Relaxed structures from a DFT study of N at the Σ3 (112)[1-10] symmetric tilt grain boundary in fcc Ir

They can include metastable forms and reference structures, such as a clean host or a free molecule. Learned potentials proposed many of the starting structures, and made any amorphous part.

A periodic cell (128 Ir and 1 N atoms), relaxed in r2SCAN with the first 16 atoms held:
129
Lattice="5.4376 6.6597 0 -5.4376 6.6597 0 0 0 25.5687" pbc="T T T"
Ir -0.68 1.606 0.54
Ir -3.399 8.266 0.54
Ir -0.68 8.266 0.54
Ir 2.039 8.266 0.54
Ir -4.758 6.097 1.374
Ir -2.039 6.097 1.374
Ir 0.68 6.098 1.374
Ir 3.399 6.097 1.374
Ir -2.039 2.767 24.195
Ir 0.68 2.768 24.195
Ir -2.039 9.427 24.195
Ir 0.68 9.427 24.195
Ir -3.399 4.936 25.029
Ir -0.68 4.936 25.029
Ir 2.039 4.936 25.029
Ir -0.68 11.596 25.029
Ir -0.68 3.856 2.008
Ir 2.039 3.856 2.008
Ir -0.681 10.515 2.008
Ir 2.039 10.516 2.008
Ir 0.682 1.655 2.838
Ir -2.038 8.315 2.837
Ir 0.682 8.316 2.834
Ir 3.401 8.315 2.837
Ir -3.4 6.08 3.689
Ir -0.68 6.077 3.69
Ir 2.037 6.077 3.69
Ir 4.757 6.079 3.689
Ir -2.038 3.861 4.394
Ir 0.679 3.86 4.391
Ir -2.043 10.521 4.394
Ir 0.679 10.52 4.387
Ir -0.681 1.645 5.209
Ir -3.399 8.305 5.208
Ir -0.681 8.303 5.202
Ir 2.038 8.303 5.203
Ir -4.759 6.085 6.019
Ir -2.042 6.085 6.015
Ir 0.678 6.088 6.02
Ir 3.398 6.086 6.016
Ir -0.678 10.511 6.738
Ir 2.034 10.511 6.738
Ir -0.682 3.852 6.752
Ir 2.038 3.852 6.751
Ir -2.037 8.294 7.55
Ir 0.677 8.292 7.544
Ir 3.393 8.294 7.55
Ir 0.678 1.633 7.553
Ir -3.399 6.063 8.361
Ir -0.686 6.078 8.365
Ir 2.041 6.078 8.366
Ir 4.754 6.063 8.362
Ir -2.036 3.847 9.098
Ir 0.678 3.858 9.08
Ir -2.046 10.507 9.098
Ir 0.678 10.501 9.075
Ir -0.696 1.602 9.891
Ir -3.392 8.262 9.891
Ir -0.687 8.296 9.925
Ir 2.037 8.296 9.924
Ir -4.761 6.052 10.718
Ir 0.677 6.121 10.68
Ir -2.041 6.067 10.753
Ir 3.394 6.067 10.753
Ir 2.056 3.861 11.449
Ir -0.677 10.511 11.426
Ir 2.029 10.511 11.425
Ir -0.703 3.861 11.451
Ir 0.677 1.518 12.168
Ir -2.037 8.325 12.228
Ir 0.677 8.338 12.244
Ir 3.391 8.324 12.227
N 0.675 3.442 12.963
Ir 0.677 5.379 13.211
Ir -2.074 5.119 13.332
Ir 3.425 5.12 13.332
Ir 0.676 11.754 13.325
Ir -3.39 7.263 14.192
Ir -0.712 7.305 14.221
Ir 2.064 7.305 14.221
Ir 4.744 7.262 14.192
Ir -2.032 2.864 14.798
Ir -2.051 9.524 14.798
Ir 0.677 9.521 14.807
Ir 0.677 2.81 14.889
Ir -3.402 5.036 15.643
Ir -0.69 5.064 15.645
Ir 2.042 5.064 15.645
Ir -0.684 11.696 15.643
Ir -4.76 7.28 16.508
Ir -2.043 7.279 16.517
Ir 0.677 7.272 16.514
Ir 3.398 7.279 16.517
Ir -0.684 2.837 17.206
Ir 2.038 2.835 17.206
Ir -0.682 9.489 17.203
Ir 2.037 9.488 17.203
Ir -2.04 5.034 18.01
Ir 0.678 5.035 18.012
Ir 3.396 5.034 18.01
Ir 0.678 11.699 18.01
Ir -3.403 7.24 18.847
Ir -0.682 7.24 18.846
Ir 2.037 7.239 18.846
Ir 4.759 7.24 18.846
Ir 0.678 2.816 19.543
Ir 0.679 9.469 19.543
Ir -2.045 2.813 19.551
Ir -2.036 9.473 19.551
Ir -3.399 5.021 20.358
Ir -0.682 5.019 20.366
Ir 2.037 5.019 20.366
Ir -0.683 11.681 20.358
Ir -4.759 7.227 21.192
Ir -2.041 7.23 21.186
Ir 0.679 7.228 21.19
Ir 3.399 7.229 21.187
Ir -0.68 2.782 21.878
Ir 2.038 2.782 21.877
Ir -0.679 9.443 21.879
Ir 2.036 9.443 21.879
Ir -2.038 5.003 22.733
Ir 0.68 5.004 22.733
Ir 3.399 5.003 22.733
Ir 0.68 11.664 22.733
Ir -3.399 7.195 23.569
Ir -0.681 7.195 23.569
Ir 2.039 7.195 23.568
Ir 4.757 7.194 23.569

A periodic cell (128 Ir and 1 N atoms), relaxed in r2SCAN with the first 16 atoms held:
129
Lattice="5.4376 6.6597 0 -5.4376 6.6597 0 0 0 25.5687" pbc="T T T"
Ir -0.68 1.606 0.54
Ir -3.399 8.266 0.54
Ir -0.68 8.266 0.54
Ir 2.039 8.266 0.54
Ir -4.758 6.097 1.374
Ir -2.039 6.097 1.374
Ir 0.68 6.098 1.374
Ir 3.399 6.097 1.374
Ir -2.039 2.767 24.195
Ir 0.68 2.768 24.195
Ir -2.039 9.427 24.195
Ir 0.68 9.427 24.195
Ir -3.399 4.936 25.029
Ir -0.68 4.936 25.029
Ir 2.039 4.936 25.029
Ir -0.68 11.596 25.029
Ir -0.68 3.864 2.003
Ir 2.038 3.865 2.004
Ir -0.679 10.52 2.007
Ir 2.038 10.521 2.006
Ir 0.682 1.671 2.835
Ir -2.038 8.329 2.837
Ir 0.681 8.326 2.837
Ir 3.402 8.328 2.837
Ir -3.409 6.102 3.681
Ir -0.685 6.105 3.69
Ir 2.041 6.104 3.69
Ir 4.765 6.102 3.681
Ir -2.043 3.888 4.384
Ir 0.679 3.892 4.386
Ir -2.037 10.548 4.384
Ir 0.679 10.541 4.384
Ir -0.679 1.677 5.204
Ir -3.402 8.337 5.204
Ir -0.681 8.338 5.21
Ir 2.037 8.338 5.21
Ir -4.759 6.102 6.012
Ir -2.058 6.123 5.991
Ir 0.677 6.139 6.016
Ir 3.414 6.123 5.993
Ir -0.675 3.899 6.73
Ir 2.031 3.899 6.731
Ir -0.688 10.55 6.744
Ir 2.043 10.55 6.744
Ir 0.676 1.656 7.533
Ir -2.059 8.358 7.558
Ir 0.677 8.352 7.568
Ir 3.414 8.359 7.557
Ir -0.834 6.195 8.309
Ir 2.189 6.197 8.311
Ir -3.426 6.12 8.386
Ir 4.779 6.12 8.386
Ir 0.676 3.715 9.117
Ir -2.052 3.906 9.09
Ir -2.031 10.565 9.09
Ir 0.677 10.564 9.086
N 0.678 5.625 9.345
Ir -0.705 1.658 9.963
Ir -3.385 8.317 9.963
Ir -0.682 8.347 9.971
Ir 2.03 8.348 9.971
Ir -4.762 6.144 10.779
Ir -2.038 6.15 10.81
Ir 3.39 6.151 10.811
Ir 0.677 6.252 11.166
Ir -0.678 3.901 11.441
Ir 2.031 3.9 11.442
Ir -0.694 10.589 11.41
Ir 2.045 10.59 11.41
Ir 0.677 1.726 12.265
Ir -2.048 8.408 12.268
Ir 3.401 8.409 12.268
Ir 0.676 8.527 12.333
Ir 0.675 11.703 13.345
Ir -2.047 5.041 13.357
Ir 0.675 4.997 13.425
Ir 3.397 5.04 13.356
Ir -3.403 7.211 14.172
Ir -0.678 7.206 14.169
Ir 2.03 7.205 14.169
Ir 4.756 7.211 14.172
Ir -2.042 2.782 14.818
Ir 0.677 2.764 14.842
Ir -2.043 9.441 14.817
Ir 0.677 9.451 14.845
Ir -3.403 4.987 15.651
Ir -0.691 4.978 15.667
Ir 2.041 4.978 15.666
Ir -0.684 11.647 15.65
Ir -4.76 7.204 16.503
Ir -2.039 7.21 16.496
Ir 0.677 7.216 16.501
Ir 3.393 7.21 16.496
Ir -0.683 2.765 17.205
Ir 2.038 2.765 17.205
Ir -0.685 9.429 17.202
Ir 2.039 9.429 17.202
Ir -2.044 4.983 18.025
Ir 0.678 4.984 18.021
Ir 3.4 4.983 18.024
Ir 0.678 11.641 18.023
Ir -3.4 7.196 18.833
Ir -0.682 7.198 18.835
Ir 2.036 7.198 18.835
Ir 4.754 7.196 18.833
Ir 0.678 2.773 19.55
Ir 0.678 9.435 19.549
Ir -2.04 2.774 19.551
Ir -2.041 9.434 19.552
Ir -3.402 4.988 20.369
Ir -0.683 4.989 20.366
Ir 2.037 4.989 20.366
Ir -0.681 11.648 20.368
Ir -4.759 7.202 21.184
Ir -2.04 7.202 21.183
Ir 0.678 7.201 21.183
Ir 3.397 7.202 21.183
Ir -0.681 2.758 21.88
Ir 2.038 2.758 21.88
Ir -0.681 9.418 21.881
Ir 2.038 9.418 21.88
Ir -2.039 4.99 22.735
Ir 0.68 4.991 22.734
Ir 3.399 4.991 22.735
Ir 0.68 11.651 22.735
Ir -3.4 7.189 23.566
Ir -0.68 7.189 23.566
Ir 2.038 7.189 23.567
Ir 4.757 7.188 23.567

A periodic cell (128 Ir and 1 N atoms), relaxed in r2SCAN with the first 16 atoms held:
129
Lattice="5.4376 6.6597 0 -5.4376 6.6597 0 0 0 25.5687" pbc="T T T"
Ir -0.68 1.606 0.54
Ir -3.399 8.266 0.54
Ir -0.68 8.266 0.54
Ir 2.039 8.266 0.54
Ir -4.758 6.097 1.374
Ir -2.039 6.097 1.374
Ir 0.68 6.098 1.374
Ir 3.399 6.097 1.374
Ir -2.039 2.767 24.195
Ir 0.68 2.768 24.195
Ir -2.039 9.427 24.195
Ir 0.68 9.427 24.195
Ir -3.399 4.936 25.029
Ir -0.68 4.936 25.029
Ir 2.039 4.936 25.029
Ir -0.68 11.596 25.029
Ir -0.68 3.863 2.007
Ir 2.039 3.864 2.004
Ir -0.68 10.523 2.007
Ir 2.039 10.524 2.005
Ir 0.681 1.668 2.834
Ir -2.037 8.329 2.835
Ir 0.683 8.326 2.836
Ir 3.399 8.327 2.837
Ir -3.4 6.106 3.682
Ir -0.673 6.101 3.678
Ir 2.038 6.094 3.696
Ir 4.748 6.101 3.678
Ir -2.039 3.885 4.383
Ir 0.678 3.884 4.386
Ir -2.039 10.544 4.387
Ir 0.678 10.544 4.383
Ir -0.683 1.68 5.205
Ir -3.4 8.344 5.21
Ir -0.679 8.34 5.204
Ir 2.038 8.332 5.207
Ir -4.783 6.132 5.983
Ir -2.017 6.132 5.984
Ir 0.679 6.133 6.02
Ir 3.395 6.132 6.019
Ir -0.685 3.903 6.741
Ir 2.037 3.903 6.74
Ir 2.038 10.532 6.725
Ir -0.677 10.562 6.741
Ir 0.672 1.695 7.553
Ir 0.675 8.341 7.569
Ir 3.399 8.341 7.57
Ir -2.036 8.355 7.553
Ir -3.401 6.043 8.185
Ir -0.691 6.141 8.366
Ir 2.038 6.147 8.382
Ir 4.765 6.141 8.366
Ir -2.036 3.913 9.094
Ir 0.66 3.948 9.072
Ir -2.023 10.607 9.072
Ir 0.674 10.572 9.093
Ir -3.403 8.571 9.915
Ir -0.683 1.676 9.951
N -3.402 6.653 10.008
Ir -0.687 8.337 9.951
Ir 2.033 8.346 9.954
Ir 0.687 6.156 10.776
Ir 3.385 6.156 10.775
Ir -4.919 6.092 11.008
Ir -1.885 6.093 11.008
Ir -0.663 3.868 11.435
Ir 2.035 3.962 11.428
Ir -0.705 10.528 11.434
Ir 2.035 10.533 11.446
Ir 0.687 1.763 12.284
Ir -2.054 8.422 12.284
Ir 0.669 8.388 12.264
Ir 3.402 8.388 12.264
Ir -2.042 5.003 13.389
Ir 0.678 5.045 13.359
Ir 3.391 5.045 13.36
Ir 0.675 11.663 13.389
Ir -3.402 7.197 14.178
Ir -0.688 7.205 14.178
Ir 2.036 7.214 14.174
Ir 4.759 7.205 14.178
Ir -2.04 2.77 14.834
Ir 0.679 2.784 14.824
Ir -2.044 9.444 14.825
Ir 0.674 9.43 14.834
Ir -3.403 4.976 15.673
Ir -0.682 4.98 15.663
Ir 2.035 4.987 15.654
Ir -0.686 11.639 15.663
Ir -4.759 7.211 16.502
Ir -2.043 7.211 16.503
Ir 0.676 7.208 16.502
Ir 3.398 7.208 16.501
Ir -0.682 2.766 17.206
Ir 2.036 2.77 17.2
Ir -0.682 9.425 17.206
Ir 2.037 9.422 17.207
Ir -2.04 4.981 18.026
Ir 0.679 4.981 18.026
Ir 3.395 4.98 18.026
Ir 0.676 11.641 18.027
Ir -3.401 7.197 18.837
Ir -0.683 7.195 18.836
Ir 2.037 7.196 18.834
Ir 4.756 7.195 18.836
Ir -2.04 2.773 19.551
Ir 0.679 2.772 19.551
Ir -2.041 9.432 19.551
Ir 0.678 9.433 19.551
Ir -3.401 4.987 20.368
Ir -0.681 4.988 20.368
Ir 2.037 4.987 20.37
Ir -0.682 11.648 20.368
Ir -4.759 7.201 21.184
Ir -2.04 7.202 21.185
Ir 0.679 7.201 21.185
Ir 3.397 7.201 21.185
Ir -0.681 2.758 21.881
Ir 2.037 2.757 21.881
Ir -0.681 9.418 21.881
Ir 2.038 9.417 21.88
Ir -2.038 4.99 22.735
Ir 0.68 4.99 22.735
Ir 3.398 4.99 22.736
Ir 0.68 11.65 22.735
Ir -3.399 7.188 23.567
Ir -0.68 7.188 23.567
Ir 2.038 7.189 23.567
Ir 4.757 7.188 23.567

A periodic cell (128 Ir and 1 N atoms), relaxed in r2SCAN with the first 16 atoms held:
129
Lattice="5.4376 6.6597 0 -5.4376 6.6597 0 0 0 25.5687" pbc="T T T"
Ir -0.68 1.606 0.54
Ir -3.399 8.266 0.54
Ir -0.68 8.266 0.54
Ir 2.039 8.266 0.54
Ir -4.758 6.097 1.374
Ir -2.039 6.097 1.374
Ir 0.68 6.098 1.374
Ir 3.399 6.097 1.374
Ir -2.039 2.767 24.195
Ir 0.68 2.768 24.195
Ir -2.039 9.427 24.195
Ir 0.68 9.427 24.195
Ir -3.399 4.936 25.029
Ir -0.68 4.936 25.029
Ir 2.039 4.936 25.029
Ir -0.68 11.596 25.029
Ir -0.68 3.86 1.997
Ir 2.038 3.861 1.997
Ir -0.681 10.521 1.997
Ir 2.038 10.521 1.997
Ir 0.68 1.667 2.833
Ir -2.039 8.327 2.831
Ir 0.681 8.327 2.823
Ir 3.401 8.326 2.832
Ir -3.4 6.101 3.687
Ir -0.681 6.098 3.687
Ir 2.038 6.099 3.687
Ir 4.757 6.101 3.687
Ir -2.043 3.884 4.374
Ir 0.678 3.884 4.376
Ir -2.038 10.544 4.374
Ir 0.678 10.544 4.37
Ir -0.686 1.677 5.196
Ir -3.397 8.336 5.196
Ir -0.674 8.334 5.19
Ir 2.029 8.333 5.19
Ir -4.759 6.128 6.017
Ir -2.036 6.125 6.01
Ir 0.678 6.116 6.016
Ir 3.392 6.125 6.011
Ir -0.684 3.889 6.723
Ir 2.039 3.889 6.722
Ir -0.676 10.548 6.717
Ir 2.031 10.548 6.717
Ir 0.677 1.688 7.531
Ir -2.031 8.336 7.529
Ir 0.677 8.315 7.539
Ir 3.384 8.337 7.528
Ir -3.408 6.125 8.352
Ir -0.692 6.131 8.365
Ir 2.045 6.131 8.365
Ir 4.764 6.124 8.351
Ir -2.051 3.919 9.049
Ir 0.676 10.535 9.037
Ir -2.033 10.578 9.048
Ir 0.677 3.928 9.056
Ir -0.809 1.74 9.855
Ir -0.67 8.33 9.936
Ir 2.017 8.329 9.936
Ir -3.281 8.401 9.856
Ir -4.762 5.923 10.721
Ir -2.049 6.157 10.773
Ir 0.677 6.156 10.765
Ir 3.402 6.156 10.773
N 0.674 1.143 10.985
Ir -0.719 3.954 11.352
Ir 2.07 3.955 11.352
Ir -0.694 10.545 11.411
Ir 2.046 10.544 11.411
Ir 0.676 8.38 12.247
Ir -2.064 8.405 12.265
Ir 3.415 8.404 12.265
Ir 0.674 2.153 12.613
Ir -2.051 5.045 13.344
Ir 0.675 4.99 13.341
Ir 3.401 5.046 13.344
Ir 0.675 11.7 13.343
Ir -3.396 7.207 14.185
Ir -0.682 7.202 14.156
Ir 2.033 7.201 14.156
Ir 4.747 7.206 14.185
Ir -2.054 2.787 14.828
Ir -2.03 9.446 14.829
Ir 0.676 9.436 14.814
Ir 0.677 2.814 15.03
Ir -3.409 4.983 15.649
Ir -0.695 4.994 15.658
Ir 2.045 4.995 15.659
Ir -0.679 11.643 15.651
Ir -4.76 7.221 16.515
Ir -2.041 7.215 16.5
Ir 0.677 7.217 16.489
Ir 3.395 7.215 16.5
Ir -0.678 9.432 17.206
Ir 2.032 9.433 17.207
Ir -0.704 2.772 17.252
Ir 2.058 2.771 17.252
Ir -2.044 4.987 18.026
Ir 0.678 4.994 18.024
Ir 3.399 4.987 18.026
Ir 0.678 11.647 18.019
Ir -3.398 7.203 18.842
Ir -0.681 7.201 18.83
Ir 2.035 7.202 18.83
Ir 4.753 7.203 18.841
Ir -2.053 2.779 19.568
Ir 0.678 2.782 19.563
Ir -2.029 9.439 19.568
Ir 0.678 9.433 19.558
Ir -3.402 4.991 20.369
Ir -0.683 4.994 20.37
Ir 2.037 4.994 20.37
Ir -0.681 11.651 20.368
Ir -4.76 7.205 21.186
Ir -2.04 7.205 21.186
Ir 0.678 7.204 21.188
Ir 3.395 7.205 21.186
Ir -0.683 2.761 21.884
Ir 2.04 2.762 21.884
Ir -0.677 9.42 21.89
Ir 2.033 9.42 21.89
Ir -2.038 4.993 22.736
Ir 0.68 4.994 22.736
Ir 3.398 4.992 22.736
Ir 0.68 11.654 22.737
Ir -3.399 7.19 23.568
Ir -0.68 7.189 23.569
Ir 2.037 7.189 23.57
Ir 4.756 7.19 23.567

A periodic cell (127 Ir and 1 N atoms), relaxed in r2SCAN with the first 16 atoms held:
128
Lattice="5.4376 6.6597 0 -5.4376 6.6597 0 0 0 25.5687" pbc="T T T"
Ir -0.68 1.606 0.54
Ir -3.399 8.266 0.54
Ir -0.68 8.266 0.54
Ir 2.039 8.266 0.54
Ir -4.758 6.097 1.374
Ir -2.039 6.097 1.374
Ir 0.68 6.098 1.374
Ir 3.399 6.097 1.374
Ir -2.039 2.767 24.195
Ir 0.68 2.768 24.195
Ir -2.039 9.427 24.195
Ir 0.68 9.427 24.195
Ir -3.399 4.936 25.029
Ir -0.68 4.936 25.029
Ir 2.039 4.936 25.029
Ir -0.68 11.596 25.029
Ir -0.68 3.861 2.011
Ir 2.04 3.862 2.01
Ir -0.681 10.522 2.011
Ir 2.039 10.521 2.013
Ir 0.681 1.664 2.842
Ir -2.037 8.324 2.841
Ir 0.682 8.323 2.843
Ir 3.4 8.325 2.844
Ir -3.399 6.098 3.698
Ir -0.682 6.098 3.698
Ir 2.038 6.102 3.701
Ir 4.755 6.102 3.701
Ir -2.04 3.881 4.395
Ir 0.679 3.885 4.393
Ir -2.041 10.542 4.39
Ir 0.678 10.545 4.393
Ir -0.675 1.675 5.228
Ir -3.397 8.332 5.213
Ir -0.684 8.332 5.213
Ir 2.031 8.334 5.228
Ir -4.762 6.118 6.032
Ir -2.042 6.122 6.039
Ir 0.679 6.119 6.033
Ir 3.397 6.117 6.039
Ir -0.681 3.89 6.746
Ir 2.04 3.883 6.75
Ir -0.685 10.542 6.749
Ir 2.037 10.55 6.746
Ir 0.676 1.671 7.567
Ir -2.042 8.335 7.57
Ir 0.677 8.331 7.568
Ir 3.396 8.343 7.56
Ir -3.394 6.133 8.39
Ir -0.691 6.133 8.39
Ir 2.036 6.123 8.387
Ir 4.755 6.123 8.387
Ir -2.042 3.927 9.088
Ir 0.679 3.908 9.08
Ir -2.042 10.554 9.112
Ir 0.675 10.568 9.079
Ir -0.691 1.686 9.926
Ir 2.04 8.345 9.927
Ir -3.417 8.343 9.954
Ir -0.67 8.343 9.954
Ir -4.762 6.149 10.775
Ir 0.677 6.148 10.774
Ir 3.396 6.138 10.775
Ir -2.042 6.229 10.798
Ir -0.664 3.898 11.389
Ir 2.048 3.879 11.409
Ir -0.695 10.539 11.407
Ir 2.016 10.558 11.388
Ir 0.625 1.766 12.218
Ir 0.728 8.426 12.218
Ir 3.395 8.401 12.248
N -2.043 6.875 12.668
Ir -2.044 4.974 13.33
Ir 0.695 5.031 13.321
Ir 3.394 5.019 13.32
Ir 0.655 11.691 13.321
Ir -3.404 7.294 14.056
Ir -0.681 7.291 14.057
Ir 2.019 7.207 14.151
Ir 4.769 7.207 14.151
Ir -2.042 2.763 14.832
Ir 0.682 2.781 14.776
Ir 0.671 9.44 14.776
Ir -2.042 9.48 14.884
Ir -3.408 4.976 15.646
Ir -0.68 4.977 15.647
Ir 2.029 4.998 15.628
Ir -0.678 11.658 15.628
Ir -4.751 7.216 16.462
Ir -2.041 7.234 16.459
Ir 0.667 7.217 16.463
Ir 3.396 7.203 16.482
Ir -0.681 2.776 17.178
Ir 2.032 2.779 17.191
Ir -0.678 9.438 17.191
Ir 2.037 9.436 17.178
Ir -2.041 4.995 18
Ir 0.676 4.995 18.001
Ir 3.396 4.996 18.008
Ir 0.68 11.655 18.001
Ir -3.399 7.205 18.806
Ir -0.684 7.205 18.808
Ir 2.039 7.211 18.82
Ir 4.753 7.21 18.821
Ir -2.04 2.781 19.535
Ir 0.679 2.778 19.535
Ir -2.041 9.441 19.536
Ir 0.677 9.438 19.534
Ir -3.401 4.994 20.35
Ir -0.682 4.993 20.349
Ir 2.037 4.993 20.355
Ir -0.681 11.653 20.355
Ir -4.755 7.207 21.164
Ir -2.04 7.204 21.174
Ir 0.674 7.207 21.163
Ir 3.398 7.206 21.166
Ir -0.682 2.762 21.874
Ir 2.039 2.762 21.871
Ir -0.681 9.422 21.871
Ir 2.038 9.422 21.874
Ir -2.039 4.992 22.725
Ir 0.679 4.993 22.726
Ir 3.399 4.993 22.729
Ir 0.681 11.652 22.726
Ir -3.4 7.19 23.556
Ir -0.68 7.19 23.556
Ir 2.038 7.191 23.553
Ir 4.758 7.191 23.553

A periodic cell (128 Ir and 1 N atoms), relaxed in r2SCAN with the first 16 atoms held:
129
Lattice="5.4376 6.6597 0 -5.4376 6.6597 0 0 0 25.5687" pbc="T T T"
Ir -0.68 1.606 0.54
Ir -3.399 8.266 0.54
Ir -0.68 8.266 0.54
Ir 2.039 8.266 0.54
Ir -4.758 6.097 1.374
Ir -2.039 6.097 1.374
Ir 0.68 6.098 1.374
Ir 3.399 6.097 1.374
Ir -2.039 2.767 24.195
Ir 0.68 2.768 24.195
Ir -2.039 9.427 24.195
Ir 0.68 9.427 24.195
Ir -3.399 4.936 25.029
Ir -0.68 4.936 25.029
Ir 2.039 4.936 25.029
Ir -0.68 11.596 25.029
Ir -0.68 3.861 2.005
Ir 2.039 3.861 2.004
Ir -0.68 10.521 2.002
Ir 2.038 10.52 2.003
Ir 0.681 1.665 2.835
Ir -2.037 8.324 2.834
Ir 0.681 8.325 2.834
Ir 3.4 8.325 2.835
Ir -3.4 6.098 3.692
Ir -0.681 6.098 3.692
Ir 2.038 6.098 3.693
Ir 4.757 6.098 3.692
Ir -2.041 3.882 4.382
Ir 0.679 3.881 4.381
Ir -2.039 10.54 4.382
Ir 0.677 10.54 4.382
Ir -0.681 1.67 5.204
Ir -3.399 8.33 5.205
Ir -0.681 8.33 5.204
Ir 2.037 8.33 5.205
Ir -4.76 6.118 6.023
Ir -2.04 6.117 6.023
Ir 0.679 6.118 6.023
Ir 3.398 6.118 6.024
Ir -0.682 3.883 6.725
Ir 2.04 3.884 6.73
Ir -0.682 10.542 6.734
Ir 2.034 10.544 6.73
Ir 0.679 1.671 7.551
Ir -2.04 8.331 7.553
Ir 0.676 8.33 7.553
Ir 3.395 8.33 7.551
Ir -3.399 6.12 8.37
Ir -0.682 6.123 8.37
Ir 2.036 6.12 8.371
Ir 4.756 6.12 8.373
Ir -2.042 3.906 9.052
Ir 0.678 3.906 9.051
Ir -2.041 10.567 9.069
Ir 0.677 10.567 9.07
Ir -0.685 1.681 9.894
Ir -3.406 8.338 9.917
Ir -0.685 8.335 9.924
Ir 2.036 8.338 9.917
Ir -4.759 6.133 10.764
Ir -2.044 6.141 10.756
Ir 0.679 6.141 10.756
Ir 3.394 6.133 10.764
Ir -0.683 3.946 11.353
Ir 2.03 3.903 11.38
Ir -0.684 10.553 11.387
Ir 2.041 10.562 11.379
Ir 0.704 1.726 12.213
Ir -2.048 8.384 12.228
Ir 0.682 8.385 12.228
Ir 3.367 8.387 12.213
Ir 3.378 4.974 13.331
Ir -2.047 5.073 13.312
Ir 0.68 5.073 13.312
Ir 0.692 11.634 13.331
N -0.684 2.219 13.701
Ir 4.754 6.996 14.102
Ir -0.683 7.234 14.148
Ir -3.375 7.205 14.166
Ir 2.009 7.206 14.167
Ir -2.161 2.867 14.841
Ir 0.796 2.867 14.839
Ir -2.035 9.423 14.824
Ir 0.67 9.423 14.824
Ir -0.683 5.027 15.642
Ir -3.409 5.013 15.655
Ir 2.042 5.014 15.655
Ir -0.684 11.605 15.661
Ir -4.768 7.226 16.479
Ir -2.048 7.219 16.498
Ir 0.684 7.219 16.497
Ir 3.406 7.226 16.479
Ir -0.682 2.786 17.223
Ir 2.031 2.781 17.206
Ir -0.681 9.408 17.222
Ir 2.043 9.441 17.207
Ir -2.041 4.995 18.018
Ir 0.677 4.994 18.018
Ir 3.401 4.986 18.011
Ir 0.673 11.646 18.011
Ir -3.403 7.208 18.828
Ir -0.682 7.203 18.833
Ir 2.04 7.208 18.827
Ir 4.756 7.206 18.823
Ir -2.043 2.783 19.544
Ir 0.68 2.783 19.545
Ir -2.035 9.442 19.559
Ir 0.672 9.441 19.559
Ir -3.401 4.995 20.363
Ir -0.681 4.998 20.363
Ir 2.038 4.995 20.362
Ir -0.682 11.655 20.36
Ir -4.761 7.207 21.178
Ir -2.044 7.207 21.178
Ir 0.682 7.207 21.178
Ir 3.399 7.206 21.179
Ir -0.681 2.763 21.88
Ir 2.035 2.761 21.878
Ir -0.681 9.422 21.888
Ir 2.041 9.421 21.878
Ir -2.037 4.992 22.733
Ir 0.678 4.992 22.733
Ir 3.398 4.992 22.732
Ir 0.681 11.652 22.732
Ir -3.4 7.191 23.562
Ir -0.68 7.191 23.564
Ir 2.039 7.191 23.562
Ir 4.757 7.189 23.564
